Relaxed surfaces of Zr2AlN (P63/mmc)

Miller indices refer to the conventional cell with roughly a = 3.3 Å, c = 14.4 Å. A slab's termination, or an adsorbate's site, needn't be the most stable one. Unless it was free, the lattice is the bulk crystal's, which may come from another functional.

A (10-10) slab (8 Al, 8 N and 16 Zr atoms), relaxed in RPBE:
32
Lattice="3.2695 0 0 0 14.5034 0 0 0 27.2697" pbc="T T F"
Al 1.635 3.626 7.938
Zr 0 1.223 8.585
Zr 0 6.029 8.585
N 1.635 7.351 9.323
N 1.635 14.404 9.323
Al 0 3.626 10.385
Zr 0 8.509 10.358
Zr 0 13.246 10.358
Zr 1.635 1.297 11.276
Zr 1.635 5.955 11.276
Al 1.635 10.878 11.376
N 0 7.279 12.209
N 0 14.477 12.209
Al 1.635 3.626 13.152
Zr 1.635 8.524 13.203
Zr 1.635 13.231 13.203
Zr 0 1.273 14.066
Zr 0 5.979 14.066
Al 0 10.878 14.118
N 1.635 0.027 15.061
N 1.635 7.225 15.061
Al 0 3.626 15.894
Zr 0 8.548 15.994
Zr 0 13.207 15.994
Zr 1.635 1.257 16.912
Zr 1.635 5.994 16.912
Al 1.635 10.878 16.885
N 0 0.1 17.947
N 0 7.152 17.947
Zr 1.635 8.474 18.684
Zr 1.635 13.281 18.684
Al 0 10.878 19.331

A (10-10) slab with H added as an adsorbate (16 Al, 1 H, 16 N and 32 Zr atoms), relaxed in RPBE with the first 32 atoms held:
65
Lattice="6.539 0 0 0 14.5034 0 0 0 27.2697" pbc="T T F"
Al 1.635 3.626 6.688
Al 4.904 3.626 6.688
Zr 0 1.223 7.335
Zr 3.27 1.223 7.335
Zr 0 6.029 7.335
Zr 3.27 6.029 7.335
N 1.635 7.351 8.073
N 4.904 7.351 8.073
N 1.635 14.404 8.073
N 4.904 14.404 8.073
Al 0 3.626 9.135
Al 3.27 3.626 9.135
Zr 0 8.509 9.108
Zr 3.27 8.509 9.108
Zr 0 13.246 9.108
Zr 3.27 13.246 9.108
Zr 1.635 1.297 10.026
Zr 4.904 1.297 10.026
Zr 1.635 5.955 10.026
Zr 4.904 5.955 10.026
Al 1.635 10.878 10.126
Al 4.904 10.878 10.126
N 0 7.279 10.959
N 3.27 7.279 10.959
N 0 14.477 10.959
N 3.27 14.477 10.959
Al 1.635 3.626 11.902
Al 4.904 3.626 11.902
Zr 1.635 8.524 11.953
Zr 4.904 8.524 11.953
Zr 1.635 13.231 11.953
Zr 4.904 13.231 11.953
Zr 0 1.273 12.816
Zr 3.27 1.274 12.819
Zr 0 5.978 12.813
Zr 3.27 5.976 12.816
Al 0 10.876 12.863
Al 3.27 10.877 12.876
N 1.634 0.035 13.812
N 4.905 0.035 13.812
N 1.635 7.22 13.814
N 4.904 7.22 13.814
Al 0 3.626 14.625
Al 3.27 3.626 14.63
Zr 0 8.541 14.746
Zr 3.27 8.538 14.746
Zr 0 13.213 14.743
Zr 3.27 13.216 14.744
Al 1.634 10.869 15.594
Al 4.905 10.869 15.594
Zr 1.634 1.27 15.666
Zr 4.905 1.27 15.666
Zr 1.635 5.987 15.662
Zr 4.904 5.987 15.662
N 0 0.126 16.693
N 3.27 0.122 16.698
N 3.27 7.116 16.677
N 0 7.151 16.676
Zr 1.646 8.458 17.436
Zr 4.893 8.458 17.436
Zr 1.628 13.296 17.422
Zr 4.911 13.296 17.422
Al 3.27 10.972 17.92
Al 0 10.878 18.061
H 3.27 9.186 18.633

A (10-10) slab with H added as an adsorbate (16 Al, 1 H, 16 N and 32 Zr atoms), relaxed in RPBE with the first 32 atoms held:
65
Lattice="6.539 0 0 0 14.5034 0 0 0 27.2697" pbc="T T F"
Al 1.635 3.626 6.688
Al 4.904 3.626 6.688
Zr 0 1.223 7.335
Zr 3.27 1.223 7.335
Zr 0 6.029 7.335
Zr 3.27 6.029 7.335
N 1.635 7.351 8.073
N 4.904 7.351 8.073
N 1.635 14.404 8.073
N 4.904 14.404 8.073
Al 0 3.626 9.135
Al 3.27 3.626 9.135
Zr 0 8.509 9.108
Zr 3.27 8.509 9.108
Zr 0 13.246 9.108
Zr 3.27 13.246 9.108
Zr 1.635 1.297 10.026
Zr 4.904 1.297 10.026
Zr 1.635 5.955 10.026
Zr 4.904 5.955 10.026
Al 1.635 10.878 10.126
Al 4.904 10.878 10.126
N 0 7.279 10.959
N 3.27 7.279 10.959
N 0 14.477 10.959
N 3.27 14.477 10.959
Al 1.635 3.626 11.902
Al 4.904 3.626 11.902
Zr 1.635 8.524 11.953
Zr 4.904 8.524 11.953
Zr 1.635 13.231 11.953
Zr 4.904 13.231 11.953
Zr 0.002 1.276 12.823
Zr 3.267 1.276 12.823
Zr 0.002 5.975 12.822
Zr 3.267 5.975 12.822
Al 0 10.878 12.878
Al 3.269 10.878 12.878
N 1.635 0.035 13.813
N 4.904 0.03 13.819
N 1.635 7.219 13.816
N 4.904 7.217 13.816
Al 0.007 3.627 14.659
Al 3.262 3.627 14.659
Zr 3.272 8.542 14.732
Zr 6.536 8.542 14.732
Zr 0.001 13.214 14.727
Zr 3.268 13.214 14.727
Al 1.635 10.88 15.585
Zr 1.635 1.24 15.686
Zr 4.904 1.241 15.678
Zr 1.635 6.024 15.692
Zr 4.904 6.001 15.673
Al 4.904 10.879 15.656
N 0.004 0.077 16.707
N 3.266 0.077 16.707
N 0.015 7.174 16.709
N 3.255 7.174 16.709
Zr 4.904 8.461 17.429
Zr 1.635 8.562 17.431
Zr 1.635 13.222 17.401
Zr 4.904 13.259 17.471
Al 3.37 10.877 18.159
Al 6.438 10.877 18.159
H 4.904 11.879 18.955

A (10-10) slab with N added as an adsorbate (16 Al, 17 N and 32 Zr atoms), relaxed in RPBE with the first 32 atoms held:
65
Lattice="6.539 0 0 0 14.5034 0 0 0 27.2697" pbc="T T F"
Al 1.635 3.626 6.688
Al 4.904 3.626 6.688
Zr 0 1.223 7.335
Zr 3.27 1.223 7.335
Zr 0 6.029 7.335
Zr 3.27 6.029 7.335
N 1.635 7.351 8.073
N 4.904 7.351 8.073
N 1.635 14.404 8.073
N 4.904 14.404 8.073
Al 0 3.626 9.135
Al 3.27 3.626 9.135
Zr 0 8.509 9.108
Zr 3.27 8.509 9.108
Zr 0 13.246 9.108
Zr 3.27 13.246 9.108
Zr 1.635 1.297 10.026
Zr 4.904 1.297 10.026
Zr 1.635 5.955 10.026
Zr 4.904 5.955 10.026
Al 1.635 10.878 10.126
Al 4.904 10.878 10.126
N 0 7.279 10.959
N 3.27 7.279 10.959
N 0 14.477 10.959
N 3.27 14.477 10.959
Al 1.635 3.626 11.902
Al 4.904 3.626 11.902
Zr 1.635 8.524 11.953
Zr 4.904 8.524 11.953
Zr 1.635 13.231 11.953
Zr 4.904 13.231 11.953
Zr 0 1.281 12.812
Zr 3.27 1.268 12.818
Zr 0 5.975 12.817
Zr 3.27 5.982 12.819
Al 0 10.876 12.848
Al 3.27 10.873 12.844
N 1.648 0.031 13.813
N 4.891 0.031 13.813
N 1.653 7.228 13.82
N 4.886 7.228 13.82
Al 3.271 3.623 14.623
Al 6.537 3.625 14.643
Zr 0 8.505 14.718
Zr 0 13.239 14.722
Zr 3.269 8.564 14.77
Zr 3.269 13.159 14.767
Al 1.49 10.866 15.604
Al 5.048 10.866 15.604
Zr 1.64 1.262 15.664
Zr 4.898 1.261 15.664
Zr 1.65 5.995 15.658
Zr 4.888 5.996 15.658
N 0 7.15 16.607
N 0 0.108 16.674
N 3.27 0.111 16.702
N 3.269 7.113 16.707
Zr 1.624 13.28 17.415
Zr 4.915 13.279 17.415
Zr 1.541 8.502 17.523
Zr 4.998 8.503 17.523
Al 3.269 10.905 17.763
Al 0.001 11.002 18.344
N 0 9.172 18.747

A (10-10) slab with N added as an adsorbate (16 Al, 17 N and 32 Zr atoms), relaxed in RPBE with the first 32 atoms held:
65
Lattice="6.539 0 0 0 14.5034 0 0 0 27.2697" pbc="T T F"
Al 1.635 3.626 6.688
Al 4.904 3.626 6.688
Zr 0 1.223 7.335
Zr 3.27 1.223 7.335
Zr 0 6.029 7.335
Zr 3.27 6.029 7.335
N 1.635 7.351 8.073
N 4.904 7.351 8.073
N 1.635 14.404 8.073
N 4.904 14.404 8.073
Al 0 3.626 9.135
Al 3.27 3.626 9.135
Zr 0 8.509 9.108
Zr 3.27 8.509 9.108
Zr 0 13.246 9.108
Zr 3.27 13.246 9.108
Zr 1.635 1.297 10.026
Zr 4.904 1.297 10.026
Zr 1.635 5.955 10.026
Zr 4.904 5.955 10.026
Al 1.635 10.878 10.126
Al 4.904 10.878 10.126
N 0 7.279 10.959
N 3.27 7.279 10.959
N 0 14.477 10.959
N 3.27 14.477 10.959
Al 1.635 3.626 11.902
Al 4.904 3.626 11.902
Zr 1.635 8.524 11.953
Zr 4.904 8.524 11.953
Zr 1.635 13.231 11.953
Zr 4.904 13.231 11.953
Zr 0.005 1.276 12.827
Zr 3.265 1.276 12.827
Zr 0.005 5.975 12.827
Zr 3.265 5.975 12.827
Al 3.298 10.878 12.84
Al 6.51 10.878 12.84
N 1.635 0.023 13.825
N 4.904 0.034 13.814
N 1.635 7.229 13.825
N 4.904 7.218 13.814
Al 0.008 3.626 14.675
Al 3.262 3.626 14.675
Zr 3.279 8.543 14.724
Zr 6.53 8.543 14.724
Zr 3.279 13.212 14.724
Zr 6.53 13.212 14.724
Al 1.635 10.878 15.542
Zr 1.635 1.205 15.699
Zr 4.904 1.247 15.662
Zr 1.635 6.046 15.699
Zr 4.904 6.004 15.663
Al 4.904 10.878 15.699
N 0.013 0.057 16.695
N 3.256 0.057 16.695
N 0.013 7.195 16.695
N 3.256 7.195 16.695
Zr 1.635 8.698 17.439
Zr 1.635 13.058 17.439
Zr 4.904 8.445 17.468
Zr 4.904 13.31 17.468
N 1.635 10.878 17.601
Al 3.478 10.878 18.266
Al 6.33 10.878 18.266
